Relaxed structures: TiN(001) on NaTaO3(010) (orthorhombic perovskite structure)

The metal film is strained to fit the substrate, and the learned potential PET-MAD placed it. DFT then relaxed the substrate's upper half and the film's two nearest planes, with the rest of the film rigid.

The interface (52 N, 32 Na, 96 O, 32 Ta and 52 Ti atoms), relaxed in r2SCAN+rVV10:
264
Lattice="10.8696 0 0 0 11.0076 0 0 0 34.999" pbc="T T F"
Na 3.951 3.98 5.5
Na 9.386 3.98 5.5
Na 3.951 9.484 5.5
Na 9.386 9.484 5.5
O 0.294 2.871 5.948
O 5.729 2.871 5.948
O 2.192 5.152 5.887
O 7.626 5.152 5.887
O 0.294 8.375 5.948
O 5.729 8.375 5.948
O 2.192 10.656 5.887
O 7.626 10.656 5.887
Na 3.817 1.205 6.636
Na 9.251 1.205 6.636
Na 3.817 6.709 6.636
Na 9.251 6.709 6.636
Ta 1.242 4.029 6.962
Ta 6.677 4.029 6.962
Ta 1.242 9.533 6.962
Ta 6.677 9.533 6.962
O 2.85 2.97 7.484
O 8.285 2.97 7.484
O 5.234 5.275 7.498
O 10.668 5.275 7.498
O 2.85 8.474 7.484
O 8.285 8.474 7.484
O 5.234 10.779 7.498
O 10.668 10.779 7.498
O 1.143 3.884 9.1
O 6.578 3.884 9.1
O 1.143 9.388 9.1
O 6.578 9.388 9.1
O 1.625 1.133 9.267
O 7.06 1.133 9.267
O 1.625 6.637 9.267
O 7.06 6.637 9.267
Ta 0.058 0.085 9.435
Ta 5.493 0.085 9.435
Ta 0.058 5.589 9.435
Ta 5.493 5.589 9.435
Ta 2.795 2.81 9.454
Ta 8.23 2.81 9.454
Ta 2.795 8.314 9.454
Ta 8.23 8.314 9.454
O 4.304 1.579 9.598
O 9.738 1.579 9.598
O 4.304 7.083 9.598
O 9.738 7.083 9.598
O 3.91 4.309 9.819
O 9.345 4.309 9.819
O 3.91 9.813 9.819
O 9.345 9.813 9.819
Na 2.743 0.162 11.366
Na 8.178 0.162 11.366
O 2.32 2.685 11.369
O 7.754 2.685 11.369
Na 5.417 2.945 11.358
Na 10.852 2.945 11.358
O 0.402 5.394 11.372
O 5.837 5.394 11.372
Na 2.743 5.666 11.366
Na 8.178 5.666 11.366
O 2.32 8.188 11.369
O 7.754 8.188 11.369
Na 5.417 8.448 11.358
Na 10.852 8.448 11.358
O 0.402 10.897 11.372
O 5.837 10.897 11.372
O 4.294 1.59 13.015
O 9.729 1.59 13.015
O 3.858 4.342 13.015
O 9.293 4.342 13.015
O 4.294 7.094 13.015
O 9.729 7.094 13.015
O 3.858 9.846 13.015
O 9.293 9.846 13.015
Ta 0 0 13.305
Ta 5.435 0 13.305
Ta 2.717 2.752 13.305
Ta 8.152 2.752 13.305
Ta 0 5.504 13.305
Ta 5.435 5.504 13.305
Ta 2.717 8.256 13.305
Ta 8.152 8.256 13.305
O 1.583 1.17 13.61
O 6.994 1.171 13.628
O 1.153 3.924 13.609
O 6.585 3.926 13.614
O 1.568 6.678 13.636
O 1.14 9.423 13.594
O 6.581 9.424 13.593
O 7.004 6.677 13.657
Na 5.445 2.547 15.223
Na 2.675 5.282 15.194
Na 8.137 5.266 15.225
O 10.434 5.543 15.236
O 4.989 5.558 15.237
Na 0.048 8.115 15.215
Na 5.451 8.137 15.219
O 3.14 8.416 15.241
O 8.57 8.424 15.237
Na 2.692 10.842 15.239
O 5.044 0.027 15.301
O 10.534 0.118 15.275
Na 0.024 2.651 15.28
O 8.526 2.789 15.265
O 3.103 2.851 15.308
Na 8.137 10.87 15.272
O 6.62 3.913 16.797
O 1.595 6.671 16.808
O 1.173 9.447 16.836
O 1.237 3.96 16.922
O 6.542 9.401 16.934
O 7.033 6.676 16.957
O 6.986 1.119 17.148
Ta 5.512 5.438 17.083
Ta 0.075 5.519 17.125
Ta 2.748 8.158 17.144
Ta 8.198 8.206 17.112
O 1.618 1.198 17.223
Ta 8.162 2.633 17.184
Ta 0.106 10.999 17.173
Ta 5.407 10.954 17.228
Ta 2.794 2.75 17.258
O 4.365 7.141 17.349
O 4.356 1.622 17.386
O 9.745 1.586 17.408
O 9.764 7.136 17.372
O 9.239 9.929 17.45
O 9.39 4.271 17.462
O 3.909 4.421 17.607
O 3.761 9.861 17.612
O 0.1 5.416 19.072
O 5.68 5.414 19.096
Na 5.867 7.578 19.058
O 2.474 8.305 19.106
O 7.94 8.465 19.088
O 8.014 3.027 19.156
O 0.062 10.726 19.179
O 2.835 3.003 19.294
O 5.309 10.746 19.283
Ta 9.763 3.862 19.505
Ta 9.127 10.064 19.517
Ta 4.161 4.358 19.791
Ta 3.775 9.596 19.773
Na 6.327 1.659 20.049
Na 1.61 1.237 20.134
O 8.011 0.273 20.153
O 0.087 2.734 20.172
Na 9.457 6.954 20.229
Na 0.908 9.047 20.618
Na 7.117 4.635 20.664
Na 1.275 4.758 20.765
O 4.766 8.468 20.834
Na 6.714 9.483 20.822
O 5.273 3.463 20.944
O 3.288 5.485 20.911
O 2.65 10.433 20.937
O 9.31 4.844 21.008
O 9.529 9.067 21.038
N 1.883 1.078 23.123
N 6.085 1.842 23.132
N 7.688 4.4 23.136
Ti 9.755 4.835 23.123
N 1.034 5.255 23.081
Ti 3.204 5.697 23.084
N 5.251 6.12 23.087
N 9.421 6.961 23.109
N 2.724 7.814 23.08
Ti 4.781 8.245 23.089
N 6.936 8.677 23.08
Ti 9.084 9.083 23.118
N 0.283 9.521 23.142
N 8.604 0.198 23.162
N 10.229 2.718 23.161
N 3.528 3.547 23.178
Ti 5.611 3.902 23.163
Ti 2.352 10.015 23.164
N 4.442 10.383 23.165
Ti 10.662 0.632 23.281
Ti 3.982 1.46 23.278
Ti 8.177 2.282 23.283
Ti 1.45 3.128 23.297
Ti 7.296 6.572 23.27
Ti 0.674 7.354 23.279
Ti 6.514 10.812 23.326
N 10.681 0.617 25.242
N 3.983 1.461 25.241
N 8.159 2.302 25.243
N 1.47 3.155 25.248
N 5.643 4.003 25.218
Ti 7.722 4.434 25.237
N 9.822 4.856 25.205
Ti 1.057 5.273 25.216
N 3.141 5.701 25.189
Ti 5.208 6.117 25.214
N 7.316 6.543 25.225
Ti 9.419 6.963 25.239
N 0.655 7.383 25.23
Ti 2.765 7.811 25.214
N 4.831 8.229 25.187
Ti 6.917 8.65 25.219
N 9.018 9.07 25.206
Ti 0.249 9.493 25.24
N 2.325 9.927 25.218
Ti 8.61 0.147 25.274
Ti 1.902 1.023 25.259
Ti 6.064 1.905 25.267
Ti 10.234 2.772 25.272
Ti 3.564 3.618 25.261
Ti 4.399 10.311 25.262
N 6.499 10.774 25.261
N 8.584 0.19 27.343
Ti 10.674 0.614 27.343
N 1.895 1.037 27.343
Ti 3.985 1.46 27.343
N 6.075 1.884 27.343
Ti 8.166 2.307 27.343
N 10.256 2.731 27.343
Ti 1.477 3.154 27.343
N 3.567 3.577 27.343
Ti 5.657 4.001 27.343
N 7.748 4.424 27.343
Ti 9.838 4.847 27.343
N 1.059 5.271 27.343
Ti 3.149 5.694 27.343
N 5.239 6.117 27.343
Ti 7.33 6.541 27.343
N 9.42 6.964 27.343
Ti 0.641 7.388 27.343
N 2.731 7.811 27.343
Ti 4.821 8.234 27.343
N 6.912 8.658 27.343
Ti 9.002 9.081 27.343
N 0.223 9.504 27.343
Ti 2.313 9.928 27.343
N 4.403 10.351 27.343
Ti 6.493 10.774 27.343
Ti 8.584 0.19 29.456
N 10.674 0.614 29.456
Ti 1.895 1.037 29.456
N 3.985 1.46 29.456
Ti 6.075 1.884 29.456
N 8.166 2.307 29.456
Ti 10.256 2.731 29.456
N 1.477 3.154 29.456
Ti 3.567 3.577 29.456
N 5.657 4.001 29.456
Ti 7.748 4.424 29.456
N 9.838 4.847 29.456
Ti 1.059 5.271 29.456
N 3.149 5.694 29.456
Ti 5.239 6.117 29.456
N 7.33 6.541 29.456
Ti 9.42 6.964 29.456
N 0.641 7.388 29.456
Ti 2.731 7.811 29.456
N 4.821 8.234 29.456
Ti 6.912 8.658 29.456
N 9.002 9.081 29.456
Ti 0.223 9.504 29.456
N 2.313 9.928 29.456
Ti 4.403 10.351 29.456
N 6.493 10.774 29.456

The substrate's slab alone (32 Na, 96 O and 32 Ta atoms), relaxed in r2SCAN+rVV10:
160
Lattice="10.8696 0 0 0 11.0076 0 0 0 34.999" pbc="T T F"
Na 3.951 3.98 5.5
Na 9.386 3.98 5.5
Na 3.951 9.484 5.5
Na 9.386 9.484 5.5
O 0.294 2.871 5.948
O 5.729 2.871 5.948
O 2.192 5.152 5.887
O 7.626 5.152 5.887
O 0.294 8.375 5.948
O 5.729 8.375 5.948
O 2.192 10.656 5.887
O 7.626 10.656 5.887
Na 3.817 1.205 6.636
Na 9.251 1.205 6.636
Na 3.817 6.709 6.636
Na 9.251 6.709 6.636
Ta 1.242 4.029 6.962
Ta 6.677 4.029 6.962
Ta 1.242 9.533 6.962
Ta 6.677 9.533 6.962
O 2.85 2.97 7.484
O 8.285 2.97 7.484
O 5.234 5.275 7.498
O 10.668 5.275 7.498
O 2.85 8.474 7.484
O 8.285 8.474 7.484
O 5.234 10.779 7.498
O 10.668 10.779 7.498
O 1.143 3.884 9.1
O 6.578 3.884 9.1
O 1.143 9.388 9.1
O 6.578 9.388 9.1
O 1.625 1.133 9.267
O 7.06 1.133 9.267
O 1.625 6.637 9.267
O 7.06 6.637 9.267
Ta 0.058 0.085 9.435
Ta 5.493 0.085 9.435
Ta 0.058 5.589 9.435
Ta 5.493 5.589 9.435
Ta 2.795 2.81 9.454
Ta 8.23 2.81 9.454
Ta 2.795 8.314 9.454
Ta 8.23 8.314 9.454
O 4.304 1.579 9.598
O 9.738 1.579 9.598
O 4.304 7.083 9.598
O 9.738 7.083 9.598
O 3.91 4.309 9.819
O 9.345 4.309 9.819
O 3.91 9.813 9.819
O 9.345 9.813 9.819
Na 2.743 0.162 11.366
Na 8.178 0.162 11.366
O 2.32 2.685 11.369
O 7.754 2.685 11.369
Na 5.417 2.945 11.358
Na 10.852 2.945 11.358
O 0.402 5.394 11.372
O 5.837 5.394 11.372
Na 2.743 5.666 11.366
Na 8.178 5.666 11.366
O 2.32 8.188 11.369
O 7.754 8.188 11.369
Na 5.417 8.448 11.358
Na 10.852 8.448 11.358
O 0.402 10.897 11.372
O 5.837 10.897 11.372
O 4.294 1.59 13.015
O 9.729 1.59 13.015
O 3.858 4.342 13.015
O 9.293 4.342 13.015
O 4.294 7.094 13.015
O 9.729 7.094 13.015
O 3.858 9.846 13.015
O 9.293 9.846 13.015
Ta 0 0 13.305
Ta 5.435 0 13.305
Ta 2.717 2.752 13.305
Ta 8.152 2.752 13.305
Ta 0 5.504 13.305
Ta 5.435 5.504 13.305
Ta 2.717 8.256 13.305
Ta 8.152 8.256 13.305
O 1.579 1.158 13.614
O 7.011 1.162 13.618
O 1.13 3.91 13.576
O 6.57 3.912 13.585
O 1.577 6.661 13.609
O 7.017 6.666 13.626
O 1.136 9.41 13.572
O 6.582 9.411 13.586
O 5.032 0.037 15.227
O 10.479 0.04 15.241
Na 0.033 2.601 15.245
Na 5.439 2.583 15.222
O 3.098 2.891 15.228
O 8.565 2.872 15.221
Na 2.692 5.312 15.238
O 5.025 5.581 15.236
Na 0.056 8.094 15.239
Na 5.438 8.113 15.247
O 3.106 8.372 15.245
Na 8.138 10.826 15.249
Na 8.147 5.311 15.252
O 10.462 5.58 15.251
O 8.57 8.376 15.252
Na 2.699 10.799 15.261
O 1.195 3.947 16.828
O 6.645 3.938 16.765
O 1.164 9.432 16.843
O 6.587 9.436 16.847
O 1.589 6.671 16.924
O 1.597 1.158 16.999
O 7.029 1.153 16.966
O 7.007 6.7 17.025
Ta 8.211 2.649 17.149
Ta 5.513 5.41 17.131
Ta 2.75 2.684 17.183
Ta 0.081 5.473 17.171
Ta 2.767 8.154 17.207
Ta 8.191 8.21 17.158
Ta 0.08 10.954 17.162
Ta 5.473 10.987 17.157
O 4.353 1.646 17.262
O 9.79 1.625 17.294
O 4.366 7.135 17.39
O 9.753 7.126 17.427
O 9.332 4.327 17.508
O 3.878 4.372 17.504
O 3.822 9.899 17.495
O 9.235 9.929 17.507
O 2.61 2.914 19.115
O 8.011 2.891 19.101
O 0.12 5.312 19.128
O 5.631 5.285 19.101
O 2.536 8.469 19.112
O 7.94 8.492 19.138
O 0.045 10.86 19.137
O 5.462 10.899 19.112
Na 5.867 7.477 19.28
Ta 9.549 3.991 19.63
Ta 9.226 9.97 19.647
Ta 4.073 4.141 19.673
Ta 3.873 9.84 19.653
Na 9.581 6.98 19.901
Na 6.562 1.541 20.06
Na 1.308 1.419 20.176
O 8.162 0.072 20.582
O 10.633 2.95 20.619
O 5.099 3.062 20.704
O 2.811 10.854 20.688
O 8.757 5.134 20.791
O 3.256 5.247 20.807
O 4.835 8.765 20.758
Na 1.241 9.218 20.849
O 9.993 8.888 20.896
Na 6.711 4.538 21.041
Na 1.228 4.642 21.052
Na 6.715 9.621 21.369

The substrate's slab alone (32 Na, 96 O and 32 Ta atoms), relaxed in r2SCAN+rVV10:
160
Lattice="10.8696 0 0 0 11.0076 0 0 0 34.999" pbc="T T F"
Na 3.951 3.98 5.5
Na 9.386 3.98 5.5
Na 3.951 9.484 5.5
Na 9.386 9.484 5.5
O 0.294 2.871 5.948
O 5.729 2.871 5.948
O 2.192 5.152 5.887
O 7.626 5.152 5.887
O 0.294 8.375 5.948
O 5.729 8.375 5.948
O 2.192 10.656 5.887
O 7.626 10.656 5.887
Na 3.817 1.205 6.636
Na 9.251 1.205 6.636
Na 3.817 6.709 6.636
Na 9.251 6.709 6.636
Ta 1.242 4.029 6.962
Ta 6.677 4.029 6.962
Ta 1.242 9.533 6.962
Ta 6.677 9.533 6.962
O 2.85 2.97 7.484
O 8.285 2.97 7.484
O 5.234 5.275 7.498
O 10.668 5.275 7.498
O 2.85 8.474 7.484
O 8.285 8.474 7.484
O 5.234 10.779 7.498
O 10.668 10.779 7.498
O 1.143 3.884 9.1
O 6.578 3.884 9.1
O 1.143 9.388 9.1
O 6.578 9.388 9.1
O 1.625 1.133 9.267
O 7.06 1.133 9.267
O 1.625 6.637 9.267
O 7.06 6.637 9.267
Ta 0.058 0.085 9.435
Ta 5.493 0.085 9.435
Ta 0.058 5.589 9.435
Ta 5.493 5.589 9.435
Ta 2.795 2.81 9.454
Ta 8.23 2.81 9.454
Ta 2.795 8.314 9.454
Ta 8.23 8.314 9.454
O 4.304 1.579 9.598
O 9.738 1.579 9.598
O 4.304 7.083 9.598
O 9.738 7.083 9.598
O 3.91 4.309 9.819
O 9.345 4.309 9.819
O 3.91 9.813 9.819
O 9.345 9.813 9.819
Na 2.743 0.162 11.366
Na 8.178 0.162 11.366
O 2.32 2.685 11.369
O 7.754 2.685 11.369
Na 5.417 2.945 11.358
Na 10.852 2.945 11.358
O 0.402 5.394 11.372
O 5.837 5.394 11.372
Na 2.743 5.666 11.366
Na 8.178 5.666 11.366
O 2.32 8.188 11.369
O 7.754 8.188 11.369
Na 5.417 8.448 11.358
Na 10.852 8.448 11.358
O 0.402 10.897 11.372
O 5.837 10.897 11.372
O 4.294 1.59 13.015
O 9.729 1.59 13.015
O 3.858 4.342 13.015
O 9.293 4.342 13.015
O 4.294 7.094 13.015
O 9.729 7.094 13.015
O 3.858 9.846 13.015
O 9.293 9.846 13.015
Ta 0 0 13.305
Ta 5.435 0 13.305
Ta 2.717 2.752 13.305
Ta 8.152 2.752 13.305
Ta 0 5.504 13.305
Ta 5.435 5.504 13.305
Ta 2.717 8.256 13.305
Ta 8.152 8.256 13.305
O 1.58 1.159 13.619
O 7.015 1.159 13.619
O 1.136 3.907 13.576
O 6.571 3.907 13.576
O 1.58 6.663 13.619
O 7.015 6.663 13.619
O 1.136 9.411 13.576
O 6.571 9.411 13.576
O 5.035 0.06 15.239
O 10.47 0.06 15.239
Na 0.026 2.593 15.24
Na 5.461 2.593 15.24
O 3.117 2.874 15.237
O 8.552 2.874 15.237
O 5.035 5.564 15.239
O 10.47 5.564 15.239
Na 0.026 8.096 15.24
Na 5.461 8.096 15.24
O 3.117 8.377 15.237
O 8.552 8.377 15.237
Na 2.701 5.311 15.255
Na 8.136 5.311 15.255
Na 2.701 10.815 15.255
Na 8.136 10.815 15.255
O 1.189 3.948 16.793
O 6.624 3.948 16.793
O 1.189 9.452 16.793
O 6.624 9.452 16.793
O 1.583 1.176 17.009
O 7.018 1.176 17.009
O 1.583 6.68 17.009
O 7.018 6.68 17.009
Ta 2.775 2.669 17.174
Ta 8.209 2.669 17.174
Ta 0.076 5.447 17.156
Ta 5.511 5.447 17.156
Ta 2.775 8.173 17.174
Ta 8.209 8.173 17.174
Ta 0.076 10.951 17.156
Ta 5.511 10.951 17.156
O 4.341 1.622 17.334
O 9.776 1.622 17.334
O 4.341 7.126 17.334
O 9.776 7.126 17.334
O 3.856 4.377 17.511
O 9.291 4.377 17.511
O 3.856 9.881 17.511
O 9.291 9.881 17.511
O 2.517 2.98 19.11
O 7.951 2.98 19.11
O 0.124 5.295 19.126
O 5.559 5.295 19.126
O 2.517 8.484 19.11
O 7.951 8.484 19.11
O 0.124 10.799 19.126
O 5.559 10.799 19.126
Ta 3.952 4.235 19.648
Ta 9.387 4.235 19.648
Ta 3.952 9.739 19.648
Ta 9.387 9.739 19.648
Na 1.088 1.558 19.97
Na 6.523 1.558 19.97
Na 1.088 7.062 19.97
Na 6.523 7.062 19.97
O 4.904 3.116 20.726
O 10.339 3.116 20.726
O 3 5.391 20.659
O 8.434 5.391 20.659
O 4.904 8.62 20.726
O 10.339 8.62 20.726
O 3 10.894 20.659
O 8.434 10.894 20.659
Na 1.223 4.291 21.133
Na 6.658 4.291 21.133
Na 1.223 9.794 21.133
Na 6.658 9.794 21.133

The strained film alone (52 N and 52 Ti atoms), relaxed in r2SCAN+rVV10:
104
Lattice="10.8696 0 0 0 11.0076 0 0 0 34.999" pbc="T T F"
N 8.32 0.048 23.239
N 1.631 0.895 23.239
N 5.812 1.741 23.239
N 9.992 2.588 23.239
N 3.303 3.435 23.239
N 7.484 4.282 23.239
N 0.795 5.128 23.239
N 4.975 5.975 23.239
N 9.156 6.822 23.239
N 2.467 7.669 23.239
N 6.648 8.515 23.239
N 10.828 9.362 23.239
N 4.139 10.209 23.239
Ti 10.41 0.471 23.388
Ti 3.721 1.318 23.388
Ti 7.902 2.165 23.388
Ti 1.213 3.011 23.388
Ti 5.394 3.858 23.388
Ti 9.574 4.705 23.388
Ti 2.885 5.552 23.388
Ti 7.066 6.398 23.388
Ti 0.377 7.245 23.388
Ti 4.557 8.092 23.388
Ti 8.738 8.938 23.388
Ti 2.049 9.785 23.388
Ti 6.23 10.632 23.388
Ti 8.32 0.048 25.385
N 10.41 0.471 25.363
Ti 1.631 0.895 25.385
N 3.721 1.318 25.363
Ti 5.812 1.741 25.385
N 7.902 2.165 25.363
Ti 9.992 2.588 25.385
N 1.213 3.011 25.363
Ti 3.303 3.435 25.385
N 5.394 3.858 25.363
Ti 7.484 4.282 25.385
N 9.574 4.705 25.363
Ti 0.795 5.128 25.385
N 2.885 5.552 25.363
Ti 4.975 5.975 25.385
N 7.066 6.398 25.363
Ti 9.156 6.822 25.385
N 0.377 7.245 25.363
Ti 2.467 7.669 25.385
N 4.557 8.092 25.363
Ti 6.648 8.515 25.385
N 8.738 8.939 25.363
Ti 10.828 9.362 25.385
N 2.049 9.785 25.363
Ti 4.139 10.209 25.385
N 6.23 10.632 25.363
N 8.319 0.047 27.479
Ti 10.41 0.471 27.478
N 1.63 0.894 27.479
Ti 3.721 1.318 27.478
N 5.811 1.741 27.479
Ti 7.901 2.164 27.478
N 9.992 2.588 27.479
Ti 1.212 3.011 27.478
N 3.303 3.434 27.479
Ti 5.393 3.858 27.478
N 7.483 4.281 27.479
Ti 9.573 4.704 27.478
N 0.794 5.128 27.479
Ti 2.884 5.551 27.478
N 4.975 5.974 27.479
Ti 7.065 6.398 27.478
N 9.155 6.821 27.479
Ti 0.376 7.245 27.478
N 2.466 7.668 27.479
Ti 4.557 8.091 27.478
N 6.647 8.515 27.479
Ti 8.737 8.938 27.478
N 10.828 9.361 27.479
Ti 2.048 9.785 27.478
N 4.139 10.208 27.479
Ti 6.229 10.632 27.478
Ti 8.319 0.047 29.591
N 10.41 0.471 29.591
Ti 1.63 0.894 29.591
N 3.721 1.318 29.591
Ti 5.811 1.741 29.591
N 7.901 2.164 29.591
Ti 9.992 2.588 29.591
N 1.212 3.011 29.591
Ti 3.303 3.434 29.591
N 5.393 3.858 29.591
Ti 7.483 4.281 29.591
N 9.573 4.704 29.591
Ti 0.794 5.128 29.591
N 2.884 5.551 29.591
Ti 4.975 5.975 29.591
N 7.065 6.398 29.591
Ti 9.155 6.821 29.591
N 0.376 7.245 29.591
Ti 2.466 7.668 29.591
N 4.557 8.091 29.591
Ti 6.647 8.515 29.591
N 8.737 8.938 29.591
Ti 10.828 9.361 29.591
N 2.048 9.785 29.591
Ti 4.139 10.208 29.591
N 6.229 10.632 29.591
